Relaxed structures from a DFT study of the Ga vacancy at the Ga core of the 30° Shockley partial in GaAs (F-43m)

They can include metastable forms and reference structures, such as a clean host or a free molecule. Learned potentials proposed many of the starting structures, and made any amorphous part.

The defect in the dipole's cell (As288Ga287, net moment 1 μB), relaxed in r2SCAN:
575
Lattice="21.4436 -19.6645 0.9696 20.3312 19.6645 -0.8532 0 0 16.0337" pbc="T T T"
As 12.492 9.415 -0.357
Ga 28.727 10.205 -0.291
As 17.196 6.135 -0.18
Ga 26.458 6.934 -0.192
As 19.487 9.396 -0.165
As 26.425 9.384 -0.205
Ga 14.822 10.239 -0.244
Ga 21.804 10.207 -0.157
As 14.841 12.706 -0.234
Ga 24.113 13.475 -0.154
As 21.913 2.848 -0.057
Ga 17.263 3.683 -0.11
Ga 24.219 3.662 -0.079
As 24.152 6.117 -0.142
Ga 19.517 6.943 -0.145
As 21.803 12.662 -0.129
Ga 17.177 13.503 -0.149
As 24.136 15.929 -0.085
As 17.237 15.959 -0.079
Ga 19.569 16.784 -0.04
As 12.972 -0.459 0.145
As 19.731 -0.417 0.075
Ga 15.218 0.413 0.06
Ga 22.037 0.396 0.061
Ga 12.988 -2.921 0.288
Ga 26.848 -2.866 0.254
As 29.292 -6.933 0.411
As 31.63 -3.573 0.405
Ga 10.73 -6.312 0.467
Ga 31.615 -6.05 0.503
As 10.758 -3.902 0.474
As 8.395 -7.022 0.591
Ga 6.099 -2.906 0.715
Ga 33.981 -2.786 0.835
As 6.139 -0.431 0.853
Ga 3.901 0.441 0.953
As 41.181 -0.415 1.064
Ga 38.873 0.415 1.095
As 34.133 -0.341 1.206
As 4.221 2.883 1.196
Ga 6.582 3.686 1.264
As 6.637 6.144 1.369
Ga 34.479 3.737 1.481
As 34.523 6.181 1.528
Ga 8.981 6.932 1.56
Ga 11.326 10.261 1.621
As 11.428 2.809 1.685
As 32.179 2.987 1.679
As 13.689 6.134 1.725
Ga 29.907 6.975 1.673
As 29.894 9.419 1.692
As 9.582 -0.626 1.763
Ga 13.744 3.677 1.803
As 27.619 6.128 1.805
Ga 16.016 6.954 1.805
As 15.996 9.412 1.774
As 22.961 9.387 1.845
Ga 18.323 10.219 1.833
Ga 25.27 10.199 1.808
As 25.261 12.65 1.833
As 18.435 2.858 1.921
As 25.38 2.852 1.935
Ga 20.749 3.669 1.935
Ga 27.679 3.671 1.867
As 20.68 6.123 1.869
Ga 22.994 6.933 1.862
As 18.334 12.676 1.858
Ga 20.655 13.49 1.883
Ga 23.021 16.774 1.946
As 30.003 -0.412 2
As 20.704 15.946 1.956
As 16.284 -0.415 2.121
As 23.207 -0.424 2.079
Ga 11.766 0.394 2.077
Ga 18.584 0.409 2.082
Ga 25.502 0.4 2.058
As 18.722 -16.79 2.186
Ga 21.035 -15.961 2.16
As 21.103 -13.505 2.243
As 21.04 -3.688 2.2
Ga 16.411 -2.869 2.221
Ga 23.352 -2.874 2.208
Ga 16.493 -12.673 2.303
Ga 23.423 -12.686 2.258
As 16.5 -10.223 2.331
As 23.447 -10.23 2.29
Ga 18.809 -9.407 2.289
Ga 25.772 -9.415 2.336
As 18.787 -6.955 2.276
As 25.764 -6.96 2.314
Ga 21.099 -6.14 2.262
As 14.118 -3.707 2.308
As 28.049 -3.681 2.3
Ga 30.371 -2.815 2.34
Ga 14.156 -6.161 2.351
Ga 28.089 -6.134 2.388
Ga 9.556 -3.015 2.405
Ga 32.147 0.636 2.355
As 30.448 -10.256 2.488
Ga 11.875 -9.447 2.464
As 11.862 -7.004 2.493
As 32.789 -6.928 2.539
Ga 7.235 -6.211 2.611
Ga 35.129 -6.139 2.741
As 7.251 -3.764 2.664
Ga 7.491 0.411 2.743
As 35.185 -3.682 2.811
Ga 37.539 -2.885 2.91
As 2.822 -0.425 2.956
Ga 0.535 0.421 2.999
As 37.777 -0.431 3.107
Ga 35.494 0.375 3.165
As 7.796 2.825 3.257
As 35.616 2.859 3.435
Ga 10.169 3.586 3.61
As 10.163 6.072 3.597
Ga 33.38 6.986 3.551
Ga 31.082 3.839 3.694
As 31.053 6.254 3.684
Ga 12.491 6.934 3.703
As 12.492 9.408 3.652
Ga 28.738 10.213 3.718
As 17.188 6.132 3.829
Ga 26.465 6.943 3.813
As 19.486 9.398 3.842
As 26.432 9.395 3.803
Ga 14.825 10.222 3.77
As 14.846 12.683 3.787
As 14.928 2.856 3.852
As 28.842 2.856 3.865
Ga 17.254 3.676 3.903
Ga 24.224 3.668 3.931
As 24.16 6.122 3.868
Ga 19.512 6.942 3.864
Ga 21.806 10.211 3.851
As 21.812 12.669 3.877
Ga 17.178 13.49 3.867
Ga 24.127 13.486 3.853
As 17.234 15.945 3.946
As 24.176 15.945 3.921
Ga 28.921 0.377 4.037
As 21.92 2.853 3.953
Ga 19.562 16.774 3.976
As 19.77 -0.417 4.084
As 26.633 -0.424 4.099
Ga 15.062 0.411 4.094
Ga 22.065 0.402 4.076
As 22.183 -16.784 4.155
Ga 17.576 -15.962 4.208
Ga 24.512 -15.954 4.174
As 17.578 -3.689 4.224
As 24.531 -3.693 4.234
Ga 19.881 -2.869 4.197
As 12.735 -0.436 4.2
As 17.64 -13.504 4.288
As 24.583 -13.499 4.264
Ga 19.95 -12.683 4.256
Ga 26.915 -12.685 4.332
As 19.965 -10.226 4.289
Ga 15.35 -9.413 4.347
Ga 22.281 -9.41 4.29
As 15.328 -6.965 4.34
As 22.265 -6.956 4.276
Ga 17.631 -6.141 4.282
Ga 24.586 -6.146 4.303
Ga 12.941 -2.886 4.301
Ga 26.85 -2.87 4.27
As 13.051 -10.243 4.434
As 26.95 -10.224 4.354
As 29.297 -6.934 4.416
As 31.657 -3.583 4.414
Ga 29.284 -9.406 4.465
Ga 10.671 -6.147 4.485
Ga 31.628 -6.065 4.508
As 10.638 -3.666 4.498
As 8.386 -7.002 4.601
Ga 6.167 -2.909 4.718
Ga 34.041 -2.848 4.825
As 6.409 -0.443 4.812
Ga 32.256 0.642 4.848
Ga 4.079 0.414 4.926
As 41.162 -0.426 5.101
As 34.394 -0.43 5.209
Ga 38.883 0.419 5.15
As 4.247 2.871 5.194
Ga 6.595 3.675 5.257
As 6.646 6.137 5.366
Ga 34.519 3.757 5.461
As 34.54 6.195 5.533
As 32.241 2.968 5.638
Ga 8.985 6.93 5.561
Ga 11.327 10.257 5.629
As 11.386 2.785 5.717
As 13.676 6.117 5.74
Ga 29.904 6.999 5.712
As 29.893 9.435 5.717
Ga 13.723 3.653 5.821
As 27.62 6.133 5.814
Ga 16.008 6.942 5.818
As 15.993 9.402 5.79
Ga 18.322 10.212 5.844
Ga 25.269 10.195 5.817
As 25.255 12.644 5.847
As 18.439 2.86 5.927
As 25.384 2.852 5.946
Ga 20.751 3.672 5.942
Ga 27.679 3.677 5.851
As 20.681 6.125 5.877
Ga 22.995 6.934 5.869
As 22.959 9.386 5.853
As 18.337 12.668 5.87
Ga 20.659 13.488 5.89
Ga 23.029 16.779 5.944
As 30.266 -0.347 6.013
As 20.712 15.944 5.962
As 16.306 -0.419 6.071
As 23.215 -0.421 6.109
Ga 18.599 0.41 6.059
Ga 25.512 0.4 6.095
As 18.723 -16.784 6.195
Ga 21.037 -15.954 6.171
As 21.045 -3.684 6.216
Ga 16.412 -2.872 6.216
Ga 23.359 -2.872 6.222
As 21.104 -13.498 6.253
Ga 16.509 -12.664 6.308
Ga 23.423 -12.675 6.267
As 16.506 -10.215 6.343
As 23.451 -10.22 6.298
Ga 18.815 -9.402 6.3
Ga 25.778 -9.405 6.346
As 18.79 -6.95 6.29
As 25.777 -6.947 6.322
Ga 14.162 -6.162 6.345
Ga 21.102 -6.137 6.275
As 14.12 -3.71 6.287
As 28.079 -3.66 6.305
Ga 30.404 -2.786 6.337
Ga 11.626 0.383 6.274
Ga 11.878 -9.447 6.438
As 11.866 -7.006 6.435
Ga 28.106 -6.122 6.393
As 30.45 -10.259 6.495
As 32.789 -6.933 6.551
Ga 7.229 -6.225 6.634
Ga 9.522 -3.013 6.623
As 7.225 -3.782 6.712
Ga 35.133 -6.158 6.76
As 35.188 -3.702 6.836
Ga 37.537 -2.885 6.933
As 2.865 -0.418 6.906
Ga 7.347 0.431 6.943
Ga 0.574 0.422 6.977
As 37.758 -0.426 7.156
Ga 35.49 0.448 7.217
As 9.515 -0.619 7.253
As 7.757 2.851 7.285
As 35.625 2.9 7.444
Ga 10.147 3.605 7.633
As 10.154 6.084 7.609
Ga 33.383 6.995 7.557
Ga 31.091 3.74 7.661
As 31.08 6.185 7.684
Ga 12.487 6.939 7.714
As 12.491 9.414 7.664
Ga 28.728 10.204 7.74
As 17.194 6.137 7.839
Ga 26.459 6.933 7.824
As 26.426 9.383 7.813
Ga 14.825 10.225 7.785
As 14.846 12.687 7.81
As 14.948 2.854 7.859
As 28.83 2.882 7.872
Ga 17.261 3.686 7.908
Ga 24.222 3.666 7.941
As 24.153 6.119 7.878
Ga 19.515 6.944 7.872
As 19.486 9.397 7.853
Ga 21.803 10.208 7.86
As 21.802 12.662 7.889
Ga 17.181 13.491 7.878
Ga 24.113 13.476 7.864
As 24.135 15.93 7.934
Ga 29.047 0.44 8.004
As 21.917 2.85 7.962
As 17.245 15.947 7.959
Ga 19.577 16.779 7.987
As 19.739 -0.412 8.099
As 26.743 -0.411 8.093
Ga 15.214 0.414 8.078
Ga 22.048 0.399 8.094
As 22.193 -16.783 8.159
Ga 17.6 -15.953 8.225
Ga 24.522 -15.956 8.175
As 17.565 -3.683 8.233
As 24.553 -3.68 8.243
Ga 19.871 -2.864 8.205
As 12.969 -0.458 8.162
As 17.646 -13.497 8.298
As 24.588 -13.5 8.265
Ga 19.957 -12.678 8.268
Ga 26.922 -12.694 8.334
As 19.973 -10.222 8.299
Ga 22.289 -9.404 8.301
As 22.277 -6.949 8.284
Ga 17.622 -6.137 8.292
Ga 24.598 -6.135 8.311
Ga 12.987 -2.92 8.306
Ga 26.88 -2.864 8.28
As 13.032 -10.221 8.443
As 26.951 -10.23 8.361
Ga 15.341 -9.41 8.356
As 15.315 -6.958 8.351
As 29.294 -6.936 8.427
As 31.637 -3.593 8.425
Ga 29.283 -9.41 8.473
Ga 10.73 -6.312 8.486
Ga 31.623 -6.076 8.521
As 10.757 -3.901 8.492
As 8.395 -7.023 8.616
Ga 6.099 -2.906 8.733
Ga 34.005 -2.877 8.832
As 6.137 -0.431 8.873
Ga 3.899 0.441 8.976
As 41.218 -0.422 9.104
As 34.32 -0.432 9.188
Ga 38.929 0.418 9.163
As 4.22 2.884 9.214
Ga 6.581 3.687 9.281
As 6.636 6.145 9.387
Ga 34.554 3.752 9.499
As 34.539 6.192 9.54
Ga 8.981 6.933 9.578
Ga 11.324 10.264 9.643
Ga 32.253 0.636 9.7
As 11.427 2.809 9.702
As 32.235 3.025 9.698
As 13.688 6.134 9.744
Ga 29.921 6.955 9.715
As 29.9 9.404 9.723
As 9.581 -0.625 9.78
Ga 13.743 3.677 9.82
As 27.623 6.129 9.823
Ga 16.016 6.952 9.827
As 15.997 9.41 9.803
Ga 25.269 10.198 9.825
As 25.262 12.65 9.85
As 25.388 2.849 9.95
As 18.434 2.858 9.937
Ga 27.679 3.677 9.889
As 20.679 6.124 9.886
Ga 22.992 6.935 9.879
As 22.96 9.388 9.861
Ga 18.323 10.217 9.855
As 18.335 12.673 9.885
Ga 20.656 13.488 9.904
Ga 20.747 3.671 9.951
As 20.706 15.944 9.983
Ga 23.023 16.774 9.968
As 16.279 -0.416 10.137
As 23.256 -0.416 10.098
As 30.141 -0.393 10.125
Ga 11.764 0.395 10.094
Ga 18.579 0.409 10.098
Ga 25.573 0.399 10.094
As 18.735 -16.784 10.21
Ga 21.047 -15.955 10.181
As 21.051 -3.681 10.216
Ga 16.41 -2.869 10.238
Ga 23.367 -2.867 10.226
As 21.109 -13.5 10.262
Ga 16.511 -12.665 10.32
Ga 23.429 -12.68 10.276
As 16.506 -10.217 10.347
As 23.453 -10.223 10.307
Ga 18.815 -9.402 10.306
As 18.793 -6.95 10.292
As 25.775 -6.948 10.332
Ga 21.106 -6.134 10.279
As 14.117 -3.708 10.325
As 28.076 -3.663 10.326
Ga 25.779 -9.407 10.354
Ga 14.156 -6.163 10.368
Ga 28.103 -6.123 10.407
Ga 9.555 -3.014 10.423
Ga 30.421 -2.843 10.395
As 30.447 -10.254 10.508
Ga 11.877 -9.451 10.482
As 11.862 -7.007 10.511
As 32.782 -6.922 10.571
Ga 7.234 -6.209 10.631
As 7.25 -3.763 10.683
Ga 35.121 -6.13 10.774
Ga 7.492 0.412 10.76
As 35.162 -3.668 10.864
Ga 37.523 -2.883 10.934
As 2.828 -0.425 10.985
Ga 0.543 0.421 11.041
As 37.747 -0.427 11.131
Ga 35.461 0.394 11.319
As 7.796 2.826 11.274
As 35.634 2.878 11.475
Ga 10.17 3.588 11.628
As 10.163 6.074 11.615
Ga 33.381 6.967 11.574
As 31.077 6.169 11.711
Ga 12.492 6.937 11.721
As 12.491 9.413 11.672
Ga 28.738 10.21 11.737
Ga 31.083 3.719 11.789
As 17.189 6.129 11.848
Ga 26.463 6.942 11.832
As 26.431 9.394 11.818
Ga 14.821 10.234 11.793
As 14.838 12.699 11.816
As 14.927 2.855 11.868
As 28.817 2.858 11.893
Ga 17.254 3.674 11.92
Ga 24.224 3.667 11.947
As 24.158 6.121 11.882
Ga 19.512 6.941 11.882
As 19.488 9.396 11.861
Ga 21.806 10.21 11.869
As 21.814 12.667 11.896
Ga 17.172 13.5 11.888
Ga 24.128 13.485 11.871
As 24.179 15.944 11.94
As 21.92 2.851 11.964
As 17.221 15.955 11.971
Ga 19.551 16.777 11.997
As 19.77 -0.418 12.091
As 26.741 -0.407 12.126
Ga 15.058 0.41 12.11
Ga 22.067 0.4 12.077
As 22.185 -16.782 12.18
Ga 17.593 -15.953 12.237
Ga 24.513 -15.952 12.195
As 17.578 -3.693 12.238
Ga 19.881 -2.871 12.21
As 12.733 -0.438 12.217
Ga 29.066 0.417 12.231
As 17.646 -13.498 12.309
As 24.584 -13.497 12.283
Ga 19.955 -12.677 12.276
Ga 26.916 -12.683 12.35
As 19.969 -10.222 12.307
Ga 22.286 -9.404 12.308
As 22.272 -6.95 12.292
Ga 17.63 -6.146 12.298
Ga 24.594 -6.135 12.321
As 24.547 -3.681 12.25
Ga 12.94 -2.888 12.317
Ga 26.871 -2.856 12.303
As 26.95 -10.221 12.372
Ga 15.347 -9.423 12.365
As 15.326 -6.972 12.357
As 29.294 -6.928 12.439
As 13.047 -10.258 12.451
Ga 29.282 -9.401 12.484
Ga 10.671 -6.149 12.502
Ga 31.616 -6.045 12.54
As 10.637 -3.668 12.515
As 31.644 -3.564 12.474
As 8.385 -7.004 12.619
Ga 6.168 -2.907 12.735
Ga 33.992 -2.677 12.831
As 6.414 -0.442 12.831
Ga 4.087 0.415 12.948
As 41.132 -0.422 13.126
As 33.952 -0.201 13.105
Ga 38.836 0.412 13.191
As 4.25 2.872 13.213
Ga 6.597 3.677 13.275
As 6.647 6.14 13.383
Ga 34.465 3.718 13.503
As 34.518 6.172 13.559
Ga 8.987 6.935 13.578
Ga 11.327 10.268 13.648
As 11.387 2.786 13.734
As 32.232 2.779 13.689
Ga 29.913 6.968 13.724
As 29.895 9.413 13.725
Ga 13.724 3.653 13.838
As 13.677 6.117 13.756
As 27.616 6.135 13.83
Ga 16.008 6.943 13.834
As 15.994 9.403 13.805
Ga 25.268 10.194 13.833
As 18.44 2.857 13.942
Ga 27.669 3.682 13.897
As 20.682 6.122 13.892
Ga 22.994 6.932 13.885
As 22.959 9.385 13.869
Ga 18.322 10.214 13.86
As 25.256 12.643 13.863
As 18.337 12.671 13.885
Ga 20.658 13.488 13.906
As 25.376 2.847 13.957
Ga 20.751 3.669 13.956
As 20.711 15.945 13.977
Ga 23.028 16.78 13.959
As 16.305 -0.422 14.083
As 23.205 -0.425 14.103
Ga 18.597 0.407 14.068
Ga 25.503 0.39 14.083
As 18.718 -16.789 14.224
Ga 21.031 -15.956 14.194
As 21.04 -3.689 14.229
Ga 16.411 -2.875 14.23
Ga 23.354 -2.875 14.233
As 30.456 -0.2 14.157
As 21.102 -13.5 14.273
Ga 16.496 -12.684 14.331
Ga 23.422 -12.675 14.286
As 23.451 -10.219 14.316
Ga 18.808 -9.411 14.317
As 18.784 -6.957 14.306
As 25.779 -6.942 14.341
Ga 21.098 -6.142 14.29
As 14.119 -3.714 14.302
As 28.089 -3.64 14.332
Ga 11.628 0.383 14.291
As 16.496 -10.23 14.362
Ga 25.778 -9.401 14.364
Ga 14.16 -6.167 14.361
Ga 28.108 -6.103 14.416
Ga 30.391 -2.659 14.379
As 30.45 -10.253 14.512
Ga 11.876 -9.456 14.455
As 11.865 -7.013 14.451
As 32.782 -6.92 14.572
Ga 7.228 -6.222 14.648
Ga 9.524 -3.013 14.64
As 7.226 -3.78 14.728
Ga 35.109 -6.09 14.765
As 35.141 -3.616 14.839
Ga 37.499 -2.852 14.944
As 2.861 -0.417 14.92
Ga 0.567 0.42 14.989
Ga 7.353 0.433 14.96
Ga 35.242 0.442 15.144
As 37.597 -0.392 15.151
As 9.518 -0.619 15.27
As 7.76 2.853 15.302
As 35.592 2.886 15.478
Ga 10.149 3.606 15.649
As 10.155 6.086 15.625
Ga 33.362 6.981 15.581
Ga 31.082 3.672 15.671
As 31.069 6.145 15.694
Ga 12.489 6.94 15.729
Ga 28.943 0.372 15.939
As 28.802 2.849 15.893
As 14.95 2.853 15.875
As 26.648 -0.424 16.104
As 22.192 -16.785 16.177
Ga 17.565 -15.965 16.244
Ga 24.521 -15.956 16.192
As 17.561 -3.687 16.249
Ga 19.867 -2.869 16.219
As 17.635 -13.507 16.32
As 24.587 -13.5 16.282
Ga 19.945 -12.685 16.285
As 19.965 -10.229 16.316
Ga 22.281 -9.412 16.317
As 22.266 -6.959 16.301
Ga 17.618 -6.142 16.308
Ga 24.586 -6.144 16.327
As 24.531 -3.693 16.258
Ga 26.921 -12.694 16.351
As 26.951 -10.23 16.378
Ga 15.334 -9.418 16.374
As 15.31 -6.965 16.368
As 13.025 -10.231 16.461
Ga 29.282 -9.406 16.49
